Relaxed structures from a DFT study of gaseous InMe(NiPr2); name: (diisopropylamido)(methyl)indium

They can include metastable forms and fragments. An ion may have rearranged or come apart. Learned potentials proposed many of the starting structures.

The neutral form of InMe(NiPr2) (7 C, 17 H, 1 In and 1 N atoms, doublet), relaxed in ωB97X-D3(BJ):
26
pbc="F F F"
In 1.725 1.028 -0.44
C 1.322 2.449 -2.06
H 0.878 3.359 -1.625
H 2.254 2.718 -2.577
H 0.613 2.015 -2.781
C -1.074 -0.663 -1.679
C -1.158 -0.049 -0.276
C -1.818 1.333 -0.32
N 0.144 0.009 0.399
C 0.278 -0.898 1.535
C 1.472 -0.523 2.41
C 0.367 -2.373 1.117
H -2.07 -0.754 -2.144
H -0.614 -1.662 -1.642
H -0.458 -0.032 -2.342
H -1.814 -0.703 0.329
H -2.82 1.289 -0.777
H -1.913 1.744 0.697
H -1.211 2.036 -0.915
H -0.629 -0.784 2.164
H 1.511 -1.155 3.311
H 1.411 0.53 2.727
H 2.422 -0.665 1.866
H -0.509 -2.675 0.523
H 1.268 -2.535 0.502
H 0.42 -3.037 1.996

The cation of InMe(NiPr2) (7 C, 17 H, 1 In and 1 N atoms, charge +1, singlet), relaxed in ωB97X-D3(BJ):
26
pbc="F F F"
In 1.422 1.022 0.04
C 3.104 2.231 0.092
H 3.219 2.633 1.108
H 3.988 1.633 -0.172
H 2.982 3.055 -0.623
C 0.682 -0.604 -2.216
C -0.441 -0.874 -1.22
C -1.809 -0.527 -1.805
N -0.15 -0.108 -0.006
C -1.014 -0.172 1.176
C -0.44 0.779 2.221
C -1.141 -1.595 1.718
H 0.556 -1.166 -3.152
H 1.667 -0.909 -1.808
H 0.703 0.468 -2.505
H -0.421 -1.951 -0.974
H -1.995 -1.109 -2.72
H -2.62 -0.758 -1.098
H -1.865 0.545 -2.055
H -2.019 0.197 0.901
H -1.048 0.813 3.135
H -0.4 1.821 1.842
H 0.571 0.45 2.539
H -1.591 -2.27 0.976
H -0.153 -1.995 1.995
H -1.787 -1.61 2.609

The anion of InMe(NiPr2) (7 C, 17 H, 1 In and 1 N atoms, charge -1, singlet), relaxed in ωB97X-D3(BJ):
26
pbc="F F F"
In 1.21 1.418 -1.751
C 3.215 1.097 -0.695
H 3.5 0.027 -0.647
H 4.007 1.631 -1.254
H 3.213 1.488 0.342
C -1.745 -0.641 -1.822
C -1.387 0.054 -0.497
C -2.14 1.392 -0.384
N 0.05 0.222 -0.345
C 0.625 -0.434 0.812
C 0.512 -1.972 0.771
C 0.099 0.105 2.158
H -2.837 -0.783 -1.936
H -1.253 -1.625 -1.878
H -1.381 -0.036 -2.669
H -1.781 -0.595 0.311
H -3.235 1.262 -0.482
H -1.927 1.866 0.587
H -1.796 2.078 -1.176
H 1.702 -0.205 0.789
H 1.029 -2.442 1.628
H 0.965 -2.351 -0.16
H -0.54 -2.305 0.795
H 0.257 1.195 2.208
H -0.981 -0.086 2.281
H 0.619 -0.363 3.015

The neutral form of In(NiPr2) (6 C, 14 H, 1 In and 1 N atoms, singlet), relaxed in ωB97X-D3(BJ):
22
pbc="F F F"
In 2.142 -1.145 -1.152
C -0.937 -1.842 -1.47
C -0.899 -0.54 -0.669
C -1.517 0.599 -1.494
N 0.466 -0.249 -0.251
C 0.581 0.71 0.84
C 2.001 1.273 0.898
C 0.204 0.103 2.2
H -1.963 -2.098 -1.778
H -0.343 -1.75 -2.4
H -0.535 -2.683 -0.881
H -1.541 -0.692 0.222
H -0.953 0.73 -2.433
H -1.487 1.554 -0.948
H -2.57 0.39 -1.745
H -0.099 1.568 0.659
H 2.107 2.021 1.7
H 2.278 1.751 -0.056
H 2.733 0.472 1.116
H 0.232 0.86 3.001
H -0.809 -0.327 2.183
H 0.908 -0.706 2.458

The cation of In(NiPr2) (6 C, 14 H, 1 In and 1 N atoms, charge +1, doublet), relaxed in ωB97X-D3(BJ):
22
pbc="F F F"
In 2.241 -1.072 -1.32
C -1.053 -1.82 -1.299
C -0.988 -0.423 -0.684
C -1.331 0.675 -1.708
N 0.353 -0.171 -0.199
C 0.503 0.688 0.957
C 1.862 1.383 0.901
C 0.347 -0.178 2.221
H -2.077 -2.052 -1.625
H -0.412 -1.891 -2.197
H -0.746 -2.593 -0.577
H -1.698 -0.347 0.158
H -0.642 0.641 -2.567
H -1.284 1.678 -1.259
H -2.352 0.514 -2.084
H -0.308 1.439 0.95
H 1.974 2.086 1.739
H 1.985 1.955 -0.032
H 2.686 0.652 0.992
H 0.445 0.46 3.111
H -0.635 -0.67 2.257
H 1.131 -0.951 2.265

The anion of In(NiPr2) (6 C, 14 H, 1 In and 1 N atoms, charge -1, doublet), relaxed in ωB97X-D3(BJ):
22
pbc="F F F"
In 1.007 -2.177 1.881
C -2.11 -0.508 -0.384
C -0.718 -1.153 -0.531
C -0.197 -0.993 -1.973
N 0.232 -0.726 0.479
C 0.568 0.688 0.469
C 0.129 1.386 1.767
C 2.071 0.908 0.233
H -2.504 -0.702 0.626
H -2.825 -0.912 -1.124
H -2.067 0.586 -0.527
H -0.859 -2.238 -0.369
H -0.02 0.067 -2.225
H 0.757 -1.532 -2.083
H -0.915 -1.395 -2.711
H 0.039 1.199 -0.361
H -0.958 1.274 1.91
H 0.632 0.914 2.628
H 0.378 2.464 1.766
H 2.34 1.981 0.225
H 2.374 0.459 -0.727
H 2.647 0.411 1.033
